Relaxed structures from a DFT study of Sb on P's site at the coherent twin boundary on (111) in BP (F-43m); a rotation twin

They can include metastable forms, forms that only their symmetry keeps from distorting, and reference structures, such as a clean host or a free molecule. Many lattices were held, and may come from another functional. Learned potentials proposed many of the starting structures, and made any amorphous part.

A periodic cell with the fault and a point defect at one site (168 B, 167 P and 1 Sb atoms), relaxed in r2SCAN:
336
Lattice="9.6139 -5.5506 0 0 11.1011 0 0 0 36.678" pbc="T T T"
P 4.803 -2.773 1.926
P 8.01 -2.774 1.928
P 0 0 1.93
P 3.206 0.001 1.928
P 6.409 0 1.932
P 1.604 2.776 1.928
P 4.811 2.778 1.926
P 8.012 2.774 1.928
P 0 5.547 1.926
P 3.205 5.551 1.932
P 6.408 5.552 1.928
P 1.602 8.324 1.928
B 6.403 -3.697 2.575
B 1.604 -0.926 2.58
B 4.806 -0.924 2.585
B 8.012 -0.926 2.585
B 0 1.853 2.58
B 3.211 1.854 2.575
B 6.41 1.851 2.585
B 1.603 4.625 2.585
B 4.808 4.626 2.585
B 8.01 4.625 2.58
B 0 7.394 2.575
B 3.204 7.402 2.585
P 6.4 -3.694 4.531
P 1.605 -0.926 4.54
P 4.806 -0.923 4.549
P 8.011 -0.926 4.549
P 0 1.854 4.539
P 3.215 1.856 4.531
P 6.411 1.851 4.549
P 1.603 4.624 4.549
P 4.808 4.627 4.549
P 8.009 4.624 4.54
P 0 7.39 4.531
P 3.203 7.401 4.549
B 7.995 -4.615 5.173
B 3.204 -1.849 5.205
B 6.407 -1.849 5.201
B 1.62 0.935 5.173
B 4.809 0.927 5.201
B 8.013 0.923 5.2
B 0.001 3.7 5.205
B 3.207 3.701 5.201
B 6.411 3.701 5.205
B 1.602 6.474 5.201
B 4.806 6.478 5.201
B 0 9.232 5.173
P 7.997 -4.616 7.121
P 1.618 0.935 7.121
P 0 9.234 7.121
P 6.408 -1.85 7.165
P 3.203 -1.849 7.17
P 4.808 0.928 7.165
P 8.013 0.924 7.164
P 0 3.699 7.17
P 3.207 3.701 7.165
P 6.411 3.702 7.17
P 1.601 6.475 7.165
P 4.807 6.478 7.165
B 0.001 0.001 7.617
B 4.805 -2.773 7.824
B 8.009 -2.777 7.823
B 3.205 0.005 7.823
B 6.41 0.001 7.824
B 1.607 2.774 7.823
B 4.809 2.777 7.824
B 8.016 2.774 7.823
B 0 5.549 7.824
B 3.205 5.551 7.824
B 6.41 5.556 7.823
B 1.599 8.325 7.823
P 4.799 -2.77 9.813
P 7.978 -2.743 9.818
Sb 0 0.001 9.8
P 3.249 0.015 9.818
P 6.41 0.001 9.814
P 8.002 2.731 9.818
P 1.637 2.808 9.818
P 4.816 2.781 9.813
P 0 5.542 9.813
P 3.205 5.552 9.814
P 6.365 5.566 9.819
P 1.613 8.281 9.818
B 7.849 -4.53 10.536
B 3.199 -1.846 10.475
B 6.388 -1.827 10.475
B 4.838 0.933 10.475
B 8.003 0.896 10.475
B 1.766 1.02 10.536
B 0.001 3.694 10.475
B 3.227 3.724 10.475
B 6.416 3.705 10.475
B 1.611 6.447 10.475
B 4.777 6.484 10.474
B 0 9.064 10.536
P 3.205 -1.849 12.436
P 6.404 -1.845 12.44
P 4.814 0.929 12.44
P 8.011 0.919 12.44
P 0.001 3.702 12.436
P 3.211 3.705 12.44
P 6.409 3.701 12.436
P 1.603 6.47 12.44
P 4.801 6.48 12.44
P 7.982 -4.607 12.463
P 1.633 0.944 12.463
P 0 9.217 12.463
B 6.392 -3.689 13.118
B 1.605 -0.925 13.087
B 4.806 -0.921 13.094
B 8.01 -0.927 13.093
B 0 1.854 13.087
B 3.222 1.861 13.118
B 6.413 1.851 13.094
B 1.604 4.624 13.094
B 4.809 4.63 13.094
B 8.01 4.625 13.087
B 0 7.382 13.118
B 3.201 7.402 13.093
P 6.399 -3.693 15.069
P 1.603 -0.924 15.052
P 4.806 -0.923 15.056
P 8.011 -0.926 15.056
P 0 1.851 15.052
P 3.215 1.857 15.069
P 6.411 1.852 15.056
P 1.603 4.625 15.056
P 4.809 4.628 15.056
P 8.012 4.627 15.053
P 0 7.39 15.069
P 3.203 7.403 15.056
B 4.801 -2.771 15.717
B 8.01 -2.775 15.71
B 0 0.001 15.705
B 3.205 0.002 15.71
B 6.409 0.001 15.709
B 1.604 2.776 15.71
B 4.813 2.78 15.717
B 8.013 2.775 15.71
B 0 5.544 15.717
B 3.205 5.552 15.709
B 6.409 5.553 15.71
B 1.601 8.326 15.71
P 4.803 -2.772 17.675
P 8.012 -2.775 17.672
P 0 0.001 17.669
P 3.204 0.001 17.672
P 6.409 0.001 17.67
P 1.602 2.776 17.672
P 4.81 2.778 17.675
P 8.011 2.777 17.672
P 0 5.547 17.675
P 3.204 5.551 17.67
P 6.409 5.551 17.672
P 1.602 8.327 17.672
B 8.012 -4.625 18.324
B 3.203 -1.848 18.328
B 6.408 -1.849 18.325
B 1.602 0.926 18.324
B 4.807 0.926 18.325
B 8.011 0.925 18.325
B 0 3.699 18.328
B 3.205 3.701 18.325
B 6.411 3.702 18.328
B 1.602 6.476 18.324
B 4.806 6.477 18.325
B 0 9.252 18.324
P 8.011 -4.625 20.285
P 3.203 -1.849 20.288
P 6.409 -1.85 20.286
P 1.602 0.925 20.285
P 4.807 0.926 20.286
P 8.011 0.926 20.286
P 0 3.7 20.287
P 3.204 3.701 20.286
P 6.41 3.701 20.288
P 1.602 6.476 20.285
P 4.806 6.476 20.286
P 0 9.252 20.285
B 6.409 -3.7 20.938
B 1.601 -0.924 20.94
B 4.806 -0.924 20.939
B 8.011 -0.925 20.939
B -0.001 1.85 20.94
B 3.204 1.851 20.938
B 6.409 1.851 20.939
B 1.602 4.626 20.939
B 4.806 4.626 20.939
B 8.012 4.626 20.94
B 0 7.401 20.938
B 3.204 7.401 20.939
P 6.409 -3.7 22.899
P 1.601 -0.925 22.9
P 4.806 -0.925 22.9
P 8.011 -0.925 22.9
P -0.001 1.85 22.9
P 3.204 1.85 22.899
P 6.409 1.85 22.9
P 1.602 4.626 22.9
P 4.806 4.626 22.9
P 8.011 4.626 22.9
P -0.001 7.401 22.899
P 3.204 7.401 22.9
B 4.806 -2.775 23.552
B 8.011 -2.775 23.552
B -0.001 0 23.554
B 3.204 0 23.552
B 6.408 0 23.553
B 1.602 2.775 23.552
B 4.806 2.775 23.552
B 8.011 2.776 23.552
B -0.001 5.551 23.552
B 3.204 5.551 23.553
B 6.409 5.551 23.552
B 1.602 8.326 23.552
P 4.806 -2.775 25.512
P 8.011 -2.775 25.512
P -0.001 0 25.513
P 3.204 0 25.512
P 6.409 0 25.512
P 1.602 2.775 25.512
P 4.806 2.775 25.512
P 8.011 2.775 25.512
P -0.001 5.551 25.512
P 3.204 5.551 25.512
P 6.409 5.551 25.512
P 1.602 8.326 25.512
B 8.011 -4.625 26.166
B 3.204 -1.85 26.166
B 6.408 -1.85 26.166
B 1.602 0.925 26.166
B 4.806 0.925 26.166
B 8.011 0.925 26.166
B -0.001 3.701 26.166
B 3.204 3.7 26.166
B 6.408 3.7 26.166
B 1.601 6.476 26.166
B 4.806 6.476 26.166
B -0.001 9.251 26.166
P 8.01 -4.625 28.15
P 3.204 -1.85 28.15
P 6.408 -1.85 28.15
P 1.602 0.925 28.15
P 4.806 0.925 28.15
P 8.011 0.925 28.15
P -0.001 3.7 28.15
P 3.204 3.7 28.15
P 6.408 3.7 28.15
P 1.601 6.476 28.15
P 4.806 6.476 28.15
P -0.001 9.251 28.15
B 4.806 -2.775 28.808
B 8.011 -2.775 28.808
B -0.001 0 28.808
B 3.204 0 28.808
B 6.408 0 28.808
B 1.602 2.775 28.808
B 4.806 2.775 28.808
B 8.011 2.775 28.808
B -0.001 5.551 28.808
B 3.204 5.551 28.808
B 6.408 5.551 28.808
B 1.602 8.326 28.808
P 4.806 -2.775 30.766
P 8.011 -2.775 30.766
P -0.001 0 30.765
P 3.204 0 30.766
P 6.408 0 30.766
P 1.602 2.775 30.766
P 4.806 2.775 30.766
P 8.011 2.775 30.766
P -0.001 5.551 30.766
P 3.204 5.551 30.766
P 6.408 5.551 30.766
P 1.602 8.326 30.766
B 6.408 -3.7 31.419
B 1.601 -0.925 31.419
B 4.806 -0.925 31.419
B 8.011 -0.925 31.419
B -0.001 1.85 31.418
B 3.204 1.85 31.419
B 6.409 1.85 31.419
B 1.602 4.626 31.419
B 4.806 4.626 31.419
B 8.011 4.626 31.418
B -0.001 7.401 31.419
B 3.204 7.401 31.419
P 6.409 -3.7 33.38
P 1.602 -0.925 33.379
P 4.806 -0.925 33.379
P 8.011 -0.925 33.379
P 0 1.85 33.379
P 3.204 1.85 33.38
P 6.409 1.85 33.379
P 1.602 4.626 33.379
P 4.806 4.626 33.379
P 8.011 4.626 33.379
P 0 7.401 33.38
P 3.204 7.401 33.379
B 8.011 -4.625 34.033
B 3.204 -1.85 34.031
B 6.409 -1.85 34.033
B 1.602 0.925 34.033
B 4.807 0.926 34.033
B 8.011 0.925 34.033
B 0 3.7 34.031
B 3.204 3.701 34.033
B 6.409 3.701 34.031
B 1.602 6.476 34.033
B 4.806 6.476 34.033
B 0 9.251 34.033
P 8.011 -4.625 35.993
P 3.204 -1.849 35.991
P 6.408 -1.849 35.993
P 1.602 0.926 35.994
P 4.807 0.926 35.993
P 8.011 0.925 35.993
P 0 3.7 35.991
P 3.205 3.701 35.993
P 6.41 3.701 35.991
P 1.602 6.475 35.993
P 4.806 6.476 35.993
P 0 9.251 35.993
B 4.805 -2.774 36.644
B 8.011 -2.774 36.645
B 0 0 36.647
B 3.205 0 36.645
B 6.409 0 36.648
B 1.603 2.776 36.645
B 4.809 2.777 36.644
B 8.011 2.775 36.645
B 0 5.548 36.644
B 3.205 5.551 36.648
B 6.409 5.551 36.645
B 1.603 8.326 36.645

A periodic cell with the fault and a point defect at one site (168 B, 167 P and 1 Sb atoms), relaxed in r2SCAN:
336
Lattice="9.6139 -5.5506 0 0 11.1011 0 0 0 36.678" pbc="T T T"
P 4.805 -2.774 1.931
P 8.001 -2.769 1.913
P 3.207 0 1.924
P 6.408 0.002 1.931
P 9.613 0.001 1.931
P 1.602 2.78 1.923
P 4.816 2.782 1.913
P 8.012 2.776 1.93
P 9.61 5.55 1.923
P 3.205 5.551 1.931
P 6.409 5.552 1.931
P 1.602 8.316 1.913
B 6.408 -3.699 2.584
B 9.596 -3.689 2.556
B 4.808 -0.925 2.586
B 8.01 -0.924 2.584
B 3.222 1.862 2.557
B 6.409 1.852 2.584
B 1.602 4.628 2.586
B 4.807 4.627 2.583
B 8.01 4.626 2.585
B 0 7.401 2.584
B 3.203 7.401 2.583
B 1.602 10.157 2.557
P 6.41 -3.699 4.549
P 9.598 -3.689 4.505
P 8.012 -0.924 4.549
P 3.22 1.861 4.506
P 6.407 1.851 4.549
P 4.806 4.626 4.549
P -0.001 7.404 4.549
P 3.204 7.404 4.549
P 1.602 10.161 4.506
P 4.809 -0.925 4.551
P 1.602 4.631 4.551
P 8.008 4.626 4.55
B 1.602 0.928 4.997
B 6.412 -1.85 5.208
B 3.207 -1.846 5.207
B 4.806 0.923 5.207
B 8.011 0.927 5.205
B 0.003 3.705 5.207
B 3.201 3.704 5.207
B 6.406 3.7 5.208
B 9.61 3.705 5.206
B 1.602 6.482 5.208
B 4.807 6.477 5.205
B 8.012 6.474 5.207
P 6.416 -1.852 7.173
P 9.602 -1.805 7.18
Sb 1.602 0.928 7.162
P 4.849 0.916 7.18
P 8.011 0.927 7.17
P 3.216 3.746 7.179
P 6.402 3.698 7.173
P 9.582 3.672 7.179
P 1.602 6.487 7.173
P 4.807 6.478 7.169
P 7.968 6.466 7.18
P 3.236 9.223 7.18
B 8.017 -2.776 7.835
B 6.439 -0.003 7.828
B 9.603 0.032 7.828
B 4.801 2.774 7.835
B 7.992 2.754 7.828
B 6.378 5.547 7.828
B 3.215 5.582 7.828
B 1.602 8.335 7.835
B 4.826 8.304 7.828
B 3.367 -0.092 7.899
B 1.602 2.967 7.898
B 9.45 5.459 7.898
P 4.812 -2.779 9.819
P 8.015 -2.775 9.823
P 3.233 -0.014 9.847
P 6.417 0.001 9.819
P 9.612 0.009 9.819
P 1.602 2.811 9.847
P 4.804 2.776 9.823
P 8.007 2.772 9.819
P 9.586 5.537 9.847
P 3.207 5.56 9.819
P 6.402 5.552 9.819
P 1.602 8.332 9.823
B 6.412 -1.849 10.479
B 9.608 -1.838 10.494
B 1.603 0.928 10.461
B 4.819 0.928 10.493
B 8.012 0.927 10.484
B 3.211 3.713 10.494
B 6.407 3.701 10.479
B 9.608 3.692 10.494
B 1.603 6.481 10.479
B 4.807 6.478 10.483
B 8 6.478 10.494
B 3.21 9.243 10.493
P 8.006 -4.621 12.447
P 6.41 -1.848 12.44
P 9.61 -1.843 12.447
P 1.603 0.927 12.429
P 4.814 0.929 12.447
P 8.012 0.928 12.443
P 3.21 3.708 12.447
P 6.41 3.703 12.44
P 1.603 6.478 12.441
P 4.807 6.478 12.443
P -0.001 9.247 12.447
P 3.207 9.247 12.447
B 6.407 -3.696 13.099
B 1.603 -0.924 13.09
B 4.808 -0.923 13.095
B 8.009 -0.921 13.099
B 0 1.853 13.09
B 3.206 1.853 13.09
B 6.413 1.854 13.098
B 1.603 4.629 13.095
B 4.811 4.629 13.099
B 8.011 4.627 13.095
B 0.001 7.4 13.099
B 3.205 7.4 13.099
P 6.408 -3.697 15.058
P 1.603 -0.922 15.053
P 4.808 -0.923 15.056
P 8.011 -0.922 15.058
P 0.001 1.852 15.053
P 3.205 1.852 15.053
P 6.412 1.853 15.058
P 1.603 4.628 15.056
P 4.81 4.628 15.058
P 8.012 4.627 15.056
P 0.001 7.401 15.058
P 3.205 7.401 15.058
B 4.807 -2.773 15.71
B 8.012 -2.773 15.708
B 0.001 0.002 15.707
B 3.205 0.002 15.707
B 6.409 0.003 15.71
B 1.603 2.777 15.707
B 4.808 2.777 15.708
B 8.013 2.777 15.71
B 0.001 5.552 15.711
B 3.206 5.552 15.71
B 6.411 5.553 15.71
B 1.603 8.328 15.708
P 4.807 -2.773 17.67
P 8.013 -2.774 17.669
P 0.001 0.002 17.668
P 3.205 0.002 17.668
P 6.41 0.002 17.67
P 1.603 2.777 17.668
P 4.807 2.777 17.669
P 8.013 2.777 17.67
P 0.001 5.552 17.67
P 3.205 5.552 17.67
P 6.41 5.552 17.67
P 1.603 8.328 17.669
B 8.012 -4.624 18.322
B 3.205 -1.848 18.322
B 6.41 -1.849 18.322
B 1.603 0.927 18.321
B 4.807 0.927 18.322
B 8.012 0.927 18.323
B 0.001 3.702 18.322
B 3.205 3.701 18.322
B 6.409 3.702 18.322
B 1.603 6.478 18.322
B 4.808 6.477 18.323
B 0.001 9.253 18.322
P 8.012 -4.624 20.283
P 3.205 -1.849 20.283
P 6.41 -1.849 20.283
P 1.603 0.926 20.282
P 4.807 0.926 20.283
P 8.012 0.926 20.283
P 0.001 3.701 20.283
P 3.205 3.701 20.283
P 6.409 3.701 20.283
P 1.603 6.477 20.283
P 4.807 6.477 20.283
P 0.001 9.252 20.283
B 6.41 -3.7 20.936
B 1.603 -0.924 20.936
B 4.808 -0.924 20.936
B 8.012 -0.924 20.936
B 0.001 1.851 20.936
B 3.205 1.851 20.936
B 6.41 1.851 20.936
B 1.603 4.626 20.936
B 4.807 4.626 20.936
B 8.012 4.626 20.936
B 0 7.402 20.936
B 3.205 7.402 20.936
P 6.41 -3.701 22.896
P 1.603 -0.925 22.896
P 4.807 -0.925 22.896
P 8.012 -0.925 22.896
P 6.409 1.85 22.896
P 0 1.85 22.896
P 3.205 1.85 22.896
P 1.603 4.625 22.896
P 4.807 4.625 22.896
P 8.012 4.625 22.896
P 0 7.401 22.896
P 3.205 7.401 22.896
B 4.807 -2.776 23.549
B 8.012 -2.776 23.549
B 0 0 23.549
B 3.205 0 23.549
B 6.409 0 23.549
B 1.602 2.775 23.549
B 4.807 2.775 23.549
B 8.012 2.775 23.549
B 0 5.55 23.549
B 3.205 5.55 23.549
B 6.409 5.55 23.549
B 1.603 8.326 23.549
P 4.807 -2.776 25.508
P 8.012 -2.777 25.508
P 3.205 -0.001 25.508
P 6.409 -0.001 25.509
P 1.602 2.774 25.508
P 4.807 2.774 25.508
P 8.012 2.774 25.508
P 0 5.549 25.508
P 3.205 5.549 25.508
P 6.409 5.549 25.508
P 1.603 8.325 25.508
P 0 11.1 25.508
B 6.409 -1.852 26.163
B 1.602 0.924 26.162
B 4.807 0.924 26.163
B 8.012 0.924 26.162
B 0 3.699 26.163
B 3.204 3.699 26.163
B 6.409 3.699 26.163
B 1.602 6.474 26.162
B 4.807 6.474 26.162
B 8.012 6.474 26.163
B 0 9.25 26.162
B 3.205 9.25 26.163
P 6.409 -1.852 28.147
P 1.602 0.923 28.146
P 4.807 0.923 28.147
P 8.011 0.923 28.146
P 0 3.698 28.146
P 3.205 3.698 28.147
P 6.409 3.698 28.147
P 1.602 6.473 28.146
P 4.807 6.473 28.146
P 8.011 6.473 28.147
P 0 9.249 28.146
P 3.204 9.249 28.147
B 8.012 -2.777 28.805
B 3.204 -0.002 28.804
B 6.409 -0.002 28.804
B 1.602 2.773 28.804
B 4.807 2.773 28.805
B 8.012 2.773 28.804
B 0 5.548 28.804
B 3.205 5.548 28.804
B 6.409 5.548 28.804
B 1.602 8.324 28.805
B 4.807 8.324 28.804
B 0 11.099 28.804
P 8.011 -2.778 30.763
P 3.204 -0.002 30.762
P 6.409 -0.002 30.762
P 1.602 2.773 30.762
P 4.807 2.773 30.763
P 8.011 2.773 30.762
P 0 5.548 30.762
P 3.205 5.548 30.762
P 6.409 5.548 30.762
P 1.602 8.324 30.763
P 4.807 8.324 30.762
P 0 11.099 30.762
B 4.806 -0.927 31.414
B 8.011 -0.927 31.415
B 0 1.848 31.415
B 3.204 1.848 31.416
B 6.409 1.848 31.415
B 1.602 4.623 31.414
B 4.807 4.624 31.415
B 8.012 4.623 31.414
B 0 7.398 31.415
B 3.205 7.398 31.415
B 6.409 7.399 31.415
B 1.602 10.174 31.415
P 4.806 -0.926 33.374
P 8.01 -0.926 33.376
P -0.001 1.849 33.376
P 3.204 1.849 33.377
P 6.409 1.849 33.376
P 1.602 4.623 33.373
P 4.807 4.624 33.376
P 8.012 4.624 33.373
P -0.001 7.398 33.376
P 3.204 7.399 33.376
P 6.408 7.4 33.376
P 1.602 10.174 33.376
B 6.407 -1.85 34.027
B 1.602 0.924 34.03
B 4.807 0.924 34.028
B 8.011 0.924 34.03
B -0.001 3.7 34.028
B 3.204 3.7 34.028
B 6.411 3.7 34.027
B 9.613 3.698 34.028
B 1.602 6.472 34.027
B 4.807 6.474 34.03
B 8.01 6.474 34.028
B 3.204 9.249 34.028
P 8.009 -4.625 35.989
P 6.405 -1.848 35.987
P 9.612 -1.85 35.989
P 1.602 0.925 35.991
P 4.808 0.926 35.989
P 8.011 0.925 35.992
P 3.205 3.701 35.989
P 6.412 3.702 35.986
P 1.602 6.471 35.986
P 4.806 6.475 35.992
P -0.001 9.249 35.989
P 3.204 9.249 35.989
B 4.806 -2.775 36.645
B 8.005 -2.772 36.635
B 3.206 -0.001 36.642
B 6.409 0 36.645
B 1.602 2.777 36.641
B 4.812 2.779 36.635
B 8.011 2.775 36.645
B 9.612 5.549 36.641
B -0.001 5.55 36.645
B 3.204 5.55 36.645
B 6.409 5.551 36.645
B 1.602 8.319 36.635

A periodic cell with the fault and a point defect at one site (168 B, 167 P and 1 Sb atoms), relaxed in r2SCAN:
336
Lattice="9.6139 -5.5506 0 0 11.1011 0 0 0 36.678" pbc="T T T"
P 8.011 -2.776 1.93
P 3.204 -0.001 1.93
P 6.408 0 1.929
P 1.602 2.775 1.93
P 4.807 2.775 1.93
P 8.012 2.775 1.929
P -0.001 5.549 1.929
P 3.204 5.549 1.929
P 6.409 5.55 1.929
P 1.602 8.324 1.93
P 4.806 8.325 1.929
P -0.001 11.1 1.93
B 6.408 -3.7 2.582
B 4.807 -0.926 2.583
B 8.01 -0.925 2.582
B -0.001 1.85 2.583
B 3.205 1.85 2.583
B 6.41 1.85 2.582
B 1.602 4.625 2.583
B 4.808 4.625 2.582
B 8.011 4.625 2.583
B -0.001 7.398 2.582
B 3.204 7.398 2.582
B 1.602 10.175 2.583
P 9.612 -3.7 4.543
P 4.807 -0.926 4.544
P 8.009 -0.924 4.543
P 3.205 1.85 4.543
P 6.411 1.851 4.542
P 1.602 4.625 4.544
P 4.808 4.626 4.543
P 8.01 4.624 4.544
P -0.001 7.398 4.543
P 3.204 7.397 4.543
P 6.407 7.401 4.543
P 1.602 10.174 4.543
B 6.408 -1.851 5.199
B 9.61 -1.848 5.193
B 1.602 0.924 5.195
B 4.81 0.926 5.193
B 8.011 0.925 5.199
B 3.208 3.702 5.193
B 6.409 3.7 5.199
B 1.602 6.474 5.199
B 4.806 6.475 5.199
B 8.007 6.477 5.193
B -0.001 9.246 5.193
B 3.204 9.246 5.193
P 6.409 -1.851 7.161
P 9.609 -1.845 7.151
P 1.601 0.925 7.153
P 4.813 0.926 7.151
P 8.011 0.925 7.162
P 3.208 3.705 7.151
P 6.408 3.7 7.162
P 9.611 3.694 7.15
P 1.602 6.475 7.162
P 4.807 6.475 7.162
P 8.004 6.476 7.151
P 3.206 9.244 7.151
B 8.012 -2.776 7.815
B 3.219 -0.009 7.789
B 6.41 0 7.817
B 9.612 0.001 7.817
B 1.602 2.793 7.789
B 4.806 2.774 7.815
B 8.011 2.774 7.817
B 9.598 5.541 7.789
B 3.205 5.551 7.817
B 6.408 5.55 7.817
B 1.602 8.326 7.815
B 4.807 8.324 7.817
P 8.008 -2.774 9.804
P 3.219 -0.008 9.763
P 6.408 0.002 9.806
P 9.612 -0.002 9.806
P 1.602 2.792 9.763
P 4.81 2.777 9.803
P 8.013 2.775 9.806
P 3.206 5.549 9.806
P 9.599 5.542 9.763
P 6.41 5.552 9.806
P 1.602 8.322 9.803
P 4.805 8.325 9.806
B 1.602 0.925 10.269
B 8.012 -4.621 10.466
B 9.61 -1.853 10.466
B 6.405 -1.848 10.467
B 4.806 0.93 10.466
B 8.011 0.925 10.469
B 3.208 3.697 10.466
B 6.412 3.702 10.467
B 1.602 6.471 10.467
B 4.806 6.475 10.469
B 0.004 9.249 10.466
B 3.2 9.249 10.466
P 6.401 -1.845 12.43
P 9.582 -1.818 12.437
Sb 1.602 0.926 12.432
P 4.85 0.937 12.437
P 8.011 0.926 12.433
P 3.236 3.732 12.437
P 6.417 3.705 12.43
P 9.603 3.658 12.437
P 1.602 6.467 12.43
P 4.807 6.476 12.433
P 7.968 6.488 12.437
P 3.216 9.208 12.437
B 4.802 -0.922 13.089
B 7.991 -0.903 13.087
B 9.605 1.822 13.087
B 6.438 1.858 13.087
B 1.602 4.62 13.089
B 4.827 4.648 13.087
B 8.016 4.629 13.089
B 3.213 7.373 13.087
B 6.38 7.408 13.087
B 9.45 -3.605 13.154
B 3.368 1.945 13.154
B 1.602 9.987 13.154
P 6.404 -3.697 15.056
P 9.582 -3.682 15.082
P 4.808 -0.925 15.053
P 8.006 -0.921 15.056
P 3.236 1.869 15.082
P 6.415 1.854 15.056
P 1.602 4.627 15.053
P 4.812 4.63 15.056
P 8.011 4.626 15.053
P 0 7.395 15.056
P 3.205 7.395 15.056
P 1.603 10.14 15.082
B 7.994 -2.764 15.736
B 3.207 -0.001 15.705
B 6.408 0.004 15.71
B 9.612 -0.002 15.71
B 1.603 2.779 15.705
B 4.825 2.786 15.736
B 8.015 2.776 15.71
B 3.207 5.548 15.71
B 9.611 5.55 15.705
B 6.411 5.554 15.71
B 1.602 8.306 15.736
B 4.804 8.326 15.71
P 4.805 -2.774 17.673
P 8.001 -2.768 17.687
P 0 0.001 17.67
P 3.205 0.001 17.67
P 6.408 0.002 17.673
P 1.603 2.776 17.67
P 4.818 2.783 17.687
P 8.014 2.777 17.673
P 0 5.549 17.673
P 3.206 5.55 17.673
P 6.411 5.553 17.673
P 1.603 8.315 17.687
B 8.011 -4.623 18.328
B 3.204 -1.85 18.328
B 6.403 -1.845 18.335
B 9.613 -1.85 18.328
B 1.603 0.926 18.323
B 4.808 0.927 18.328
B 8.012 0.926 18.326
B 3.207 3.701 18.328
B 6.416 3.705 18.335
B 1.603 6.469 18.335
B 4.807 6.477 18.326
B 0.001 9.25 18.328
P 8.013 -4.625 20.289
P 3.206 -1.849 20.289
P 6.406 -1.847 20.293
P 1.603 0.926 20.286
P 4.808 0.926 20.289
P 8.013 0.926 20.287
P 0.001 3.701 20.289
P 3.205 3.701 20.289
P 6.414 3.703 20.293
P 1.603 6.472 20.293
P 4.808 6.476 20.287
P 0.001 9.252 20.289
B 6.409 -3.699 20.942
B 1.603 -0.924 20.941
B 4.806 -0.923 20.945
B 8.012 -0.924 20.942
B 0.001 1.851 20.941
B 3.205 1.851 20.941
B 6.411 1.851 20.942
B 1.603 4.624 20.945
B 4.809 4.627 20.942
B 8.014 4.627 20.945
B 0.001 7.401 20.941
B 3.206 7.401 20.941
P 6.41 -3.7 22.902
P 1.604 -0.924 22.902
P 4.807 -0.924 22.904
P 8.013 -0.924 22.902
P 0.002 1.851 22.902
P 3.206 1.851 22.902
P 6.411 1.851 22.902
P 1.604 4.625 22.905
P 4.808 4.626 22.902
P 8.014 4.627 22.904
P 0.001 7.401 22.902
P 3.206 7.401 22.902
B 4.808 -2.775 23.556
B 8.013 -2.775 23.555
B 0.002 0.001 23.556
B 3.205 0.001 23.556
B 6.41 0.001 23.556
B 1.603 2.775 23.556
B 4.808 2.776 23.555
B 8.013 2.776 23.556
B 0.001 5.551 23.556
B 3.206 5.551 23.556
B 6.41 5.551 23.556
B 1.604 8.326 23.555
P 4.808 -2.775 25.515
P 8.013 -2.775 25.514
P 0.002 0.001 25.515
P 3.206 0.001 25.515
P 6.411 0.001 25.515
P 1.604 2.775 25.515
P 4.808 2.776 25.514
P 8.013 2.776 25.515
P 0.001 5.551 25.515
P 3.206 5.551 25.515
P 6.41 5.551 25.515
P 1.604 8.326 25.514
B 8.013 -4.625 26.169
B 3.206 -1.85 26.169
B 6.411 -1.85 26.169
B 1.604 0.926 26.17
B 4.808 0.926 26.169
B 8.013 0.926 26.169
B 0.001 3.701 26.169
B 3.206 3.701 26.169
B 6.41 3.701 26.169
B 1.603 6.476 26.169
B 4.808 6.476 26.169
B 0.001 9.251 26.169
P 8.012 -4.625 28.153
P 3.205 -1.85 28.153
P 6.41 -1.85 28.153
P 1.603 0.925 28.154
P 4.808 0.925 28.153
P 8.012 0.925 28.153
P 0.001 3.7 28.153
P 3.206 3.701 28.153
P 6.41 3.701 28.153
P 1.603 6.476 28.153
P 4.808 6.476 28.153
P 0.001 9.251 28.153
B 4.808 -2.775 28.811
B 8.012 -2.775 28.811
B 0.001 0 28.811
B 3.206 0 28.811
B 6.41 0 28.811
B 1.603 2.776 28.811
B 4.808 2.775 28.811
B 8.012 2.775 28.811
B 0.001 5.551 28.811
B 3.206 5.551 28.811
B 6.41 5.551 28.811
B 1.603 8.326 28.811
P 4.808 -2.776 30.768
P 8.012 -2.776 30.768
P 0 0 30.768
P 3.205 0 30.768
P 6.41 0 30.768
P 1.603 2.775 30.768
P 4.808 2.775 30.768
P 8.012 2.775 30.768
P 0.001 5.55 30.768
P 3.205 5.55 30.768
P 6.41 5.55 30.768
P 1.603 8.325 30.768
B 6.41 -3.701 31.421
B 1.603 -0.925 31.421
B 4.808 -0.925 31.421
B 8.012 -0.925 31.421
B 0.001 1.85 31.421
B 3.205 1.85 31.421
B 6.41 1.85 31.421
B 1.603 4.625 31.421
B 4.808 4.625 31.421
B 8.012 4.625 31.421
B 0.001 7.4 31.421
B 3.205 7.401 31.421
P 6.409 -3.701 33.381
P 1.603 -0.926 33.381
P 4.807 -0.926 33.381
P 8.012 -0.926 33.381
P 0 1.849 33.381
P 3.205 1.849 33.381
P 6.409 1.849 33.381
P 1.603 4.625 33.381
P 4.807 4.625 33.381
P 8.012 4.625 33.381
P 0 7.4 33.381
P 3.205 7.4 33.381
B 8.012 -4.626 34.034
B 3.205 -1.851 34.034
B 6.41 -1.851 34.034
B 1.603 0.924 34.034
B 4.807 0.925 34.034
B 8.012 0.924 34.034
B 0 3.7 34.034
B 3.205 3.7 34.034
B 6.409 3.7 34.034
B 1.603 6.475 34.034
B 4.807 6.475 34.034
B 0 9.25 34.034
P 8.012 -4.626 35.994
P 3.204 -1.851 35.994
P 6.409 -1.851 35.995
P 1.602 0.924 35.995
P 4.807 0.924 35.995
P 8.011 0.924 35.995
P 0 3.699 35.994
P 3.204 3.699 35.994
P 6.409 3.7 35.995
P 1.602 6.475 35.995
P 4.807 6.475 35.995
P 0 9.25 35.994
B 4.806 -2.776 36.647
B 8.011 -2.776 36.647
B 0 -0.001 36.648
B 3.204 -0.001 36.648
B 6.409 -0.001 36.647
B 1.602 2.775 36.648
B 4.807 2.775 36.648
B 8.012 2.775 36.647
B 0 5.549 36.647
B 3.204 5.549 36.647
B 6.409 5.55 36.647
B 1.602 8.325 36.648
